Relaxed structures: FrRbO4

Films of FrRbO4 with (010) faces were cut to different thicknesses. Each has the bulk's composition, and bare surfaces. Indices refer to the conventional cell of the ordered crystal (C2/m). The in-plane lattice was held at the bulk's, and all atoms relaxed.

FrRbO4 (C2/m), relaxed in r2SCAN:
{"group": "C2/m", "cell": {"a": 7.82, "b": 4.329, "c": 8.45, "beta": 115.52}, "sites": [["Fr", "2a", 0, 0, 0], ["O", "4i", 0.0819, 0.5, 0.7659], ["O", "4i", 0.1065, 0.5, 0.3146], ["Rb", "2c", 0, 0, 0.5]]}

FrRbO4 (C2/m), relaxed in r2SCAN+D3(BJ)-ATM:
{"group": "C2/m", "cell": {"a": 7.742, "b": 4.313, "c": 8.378, "beta": 114.96}, "sites": [["Fr", "2a", 0, 0, 0], ["O", "4i", 0.0826, 0.5, 0.765], ["O", "4i", 0.1068, 0.5, 0.3149], ["Rb", "2c", 0, 0, 0.5]]}

The (010) surface of FrRbO4 (C2/m), 4.3 Å film, relaxed in r2SCAN:
12
Lattice="8.4504 0.0004 0 -3.3661 7.0604 0 0 0 15.1347" pbc="T T F"
Fr -1.683 3.53 6.356
O 6.399 0.524 6.656
O 2.113 0.804 6.711
O 2.972 6.257 6.711
O -1.315 6.536 6.656
Rb 2.542 3.53 6.791
Rb 4.225 0 8.344
O 4.655 2.727 8.424
O 0.43 4.334 8.424
O 0.368 3.006 8.479
O 4.716 4.054 8.479
Fr 0 0 8.778

The (010) surface of FrRbO4 (C2/m), 4.3 Å film, relaxed in PBEsol:
12
Lattice="8.4171 0 0 -3.3532 6.9679 0 0 0 15.1347" pbc="T T F"
Fr -1.677 3.484 6.397
O 6.367 0.541 6.69
O 2.111 0.786 6.736
O 2.953 6.182 6.736
O -1.303 6.427 6.69
Rb 2.532 3.484 6.786
Rb 4.209 0 8.349
O 4.63 2.698 8.399
O 0.374 2.943 8.444
O 4.69 4.025 8.444
O 0.434 4.27 8.399
Fr 0 0 8.738

The (010) surface of FrRbO4 (C2/m), 4.3 Å film, relaxed in r2SCAN+D3(BJ)-ATM:
12
Lattice="8.3842 0.0293 0 -3.3156 7.0066 0 0 0 15.1347" pbc="T T F"
Fr -1.658 3.503 6.344
O 6.355 0.544 6.645
O -1.287 6.492 6.645
O 2.092 0.812 6.705
O 2.977 6.224 6.705
Rb 2.534 3.518 6.785
Rb 4.192 0.015 8.349
O 4.635 2.721 8.429
O 0.434 4.315 8.429
O 0.371 2.988 8.489
O 4.698 4.048 8.489
Fr 0 0 8.791

The (010) surface of FrRbO4 (C2/m), 6.4 Å film, relaxed in r2SCAN:
18
Lattice="8.4504 0.0004 0 -3.3661 7.0604 0 0 0 17.2694" pbc="T T F"
O 6.189 0.525 6.48
O 2.315 0.779 6.526
Fr -1.683 3.53 6.535
O 2.769 6.282 6.526
O -1.104 6.536 6.48
Rb 2.542 3.53 6.793
Fr 0 0 8.635
Rb 4.225 0 8.635
O 4.583 2.748 8.635
O 0.455 2.932 8.635
O 4.629 4.129 8.635
O 0.501 4.313 8.635
Rb 2.542 3.53 10.476
O 2.315 0.779 10.744
Fr -1.683 3.53 10.734
O 2.769 6.282 10.744
O 6.189 0.525 10.79
O -1.104 6.536 10.79

The (010) surface of FrRbO4 (C2/m), 6.4 Å film, relaxed in PBEsol:
18
Lattice="8.4171 0 0 -3.3532 6.9679 0 0 0 17.2694" pbc="T T F"
O 6.186 0.539 6.523
O -1.123 6.429 6.523
O 2.284 0.764 6.551
Fr -1.677 3.484 6.59
O 2.78 6.204 6.551
Rb 2.532 3.484 6.81
Fr 0 0 8.635
Rb 4.209 0 8.635
O 4.558 2.709 8.635
O 0.455 2.882 8.635
O 4.609 4.086 8.635
O 0.505 4.259 8.635
Rb 2.532 3.484 10.459
O 6.186 0.539 10.746
O 2.284 0.764 10.718
Fr -1.677 3.484 10.679
O 2.78 6.204 10.718
O -1.123 6.429 10.746

The (010) surface of FrRbO4 (C2/m), 6.4 Å film, relaxed in r2SCAN+D3(BJ)-ATM:
18
Lattice="8.3842 0.0293 0 -3.3156 7.0066 0 0 0 17.2694" pbc="T T F"
O 6.134 0.549 6.469
O 2.305 0.783 6.516
Fr -1.658 3.503 6.524
O 2.764 6.253 6.516
O -1.065 6.487 6.469
Rb 2.534 3.518 6.783
Fr 0 0 8.635
Rb 4.192 0.015 8.635
O 4.559 2.743 8.635
O 0.461 2.913 8.635
O 4.607 4.122 8.635
O 0.51 4.293 8.635
Rb 2.534 3.518 10.486
Fr -1.658 3.503 10.746
O 6.134 0.549 10.801
O 2.305 0.783 10.754
O 2.764 6.253 10.754
O -1.065 6.487 10.801

The (010) surface of FrRbO4 (C2/m), 8.5 Å film, relaxed in r2SCAN:
24
Lattice="8.4504 0.0004 0 -3.3661 7.0604 0 0 0 19.4041" pbc="T T F"
Fr -1.683 3.53 6.465
O 6.155 0.54 6.564
O 2.35 0.762 6.605
O 2.734 6.299 6.605
O -1.071 6.521 6.564
Rb 2.542 3.53 6.674
O 4.547 2.752 8.474
O 0.491 2.951 8.478
O 4.593 4.109 8.478
O 0.537 4.309 8.474
Fr 0 0 8.667
Rb 4.225 0 8.762
Rb 2.542 3.53 10.642
Fr -1.683 3.53 10.737
O 6.276 0.579 10.927
O 2.22 0.779 10.93
O 2.864 6.282 10.93
O -1.192 6.482 10.927
Rb 4.225 0 12.73
O 4.417 2.768 12.799
O 0.612 2.99 12.84
O 4.472 4.07 12.84
O 0.667 4.292 12.799
Fr 0 0 12.94

The (010) surface of FrRbO4 (C2/m), 8.5 Å film, relaxed in PBEsol:
24
Lattice="8.4171 0 0 -3.3532 6.9679 0 0 0 19.4041" pbc="T T F"
Fr -1.677 3.484 6.526
O 6.166 0.551 6.628
O -1.102 6.417 6.628
O 2.306 0.752 6.654
Rb 2.532 3.484 6.713
O 2.758 6.216 6.654
O 4.534 2.715 8.482
O 0.479 2.899 8.485
O 4.585 4.069 8.485
O 0.53 4.253 8.482
Fr 0 0 8.687
Rb 4.209 0 8.756
Rb 2.532 3.484 10.648
Fr -1.677 3.484 10.717
O 6.261 0.585 10.919
O 2.207 0.769 10.922
O 2.857 6.199 10.922
O -1.197 6.382 10.919
Rb 4.209 0 12.691
O 4.434 2.732 12.75
O 0.63 4.235 12.75
O 0.575 2.933 12.776
O 4.489 4.035 12.776
Fr 0 0 12.878

The (010) surface of FrRbO4 (C2/m), 8.5 Å film, relaxed in r2SCAN+D3(BJ)-ATM:
24
Lattice="8.3842 0.0293 0 -3.3156 7.0066 0 0 0 19.4041" pbc="T T F"
O 6.093 0.563 6.549
Fr -1.658 3.503 6.454
O -1.024 6.472 6.549
O 2.349 0.767 6.597
O 2.72 6.269 6.597
Rb 2.534 3.518 6.666
O 4.526 2.746 8.478
O 0.495 2.932 8.481
O 4.574 4.103 8.481
O 0.542 4.289 8.478
Fr 0 0 8.659
Rb 4.192 0.015 8.769
Rb 2.534 3.518 10.635
Fr -1.658 3.503 10.745
O 6.231 0.6 10.923
O 2.2 0.786 10.926
O 2.868 6.25 10.926
O -1.163 6.436 10.923
Rb 4.192 0.015 12.738
O 4.378 2.766 12.807
O 0.691 4.27 12.807
O 0.633 2.969 12.855
O 4.435 4.067 12.855
Fr 0 0 12.95
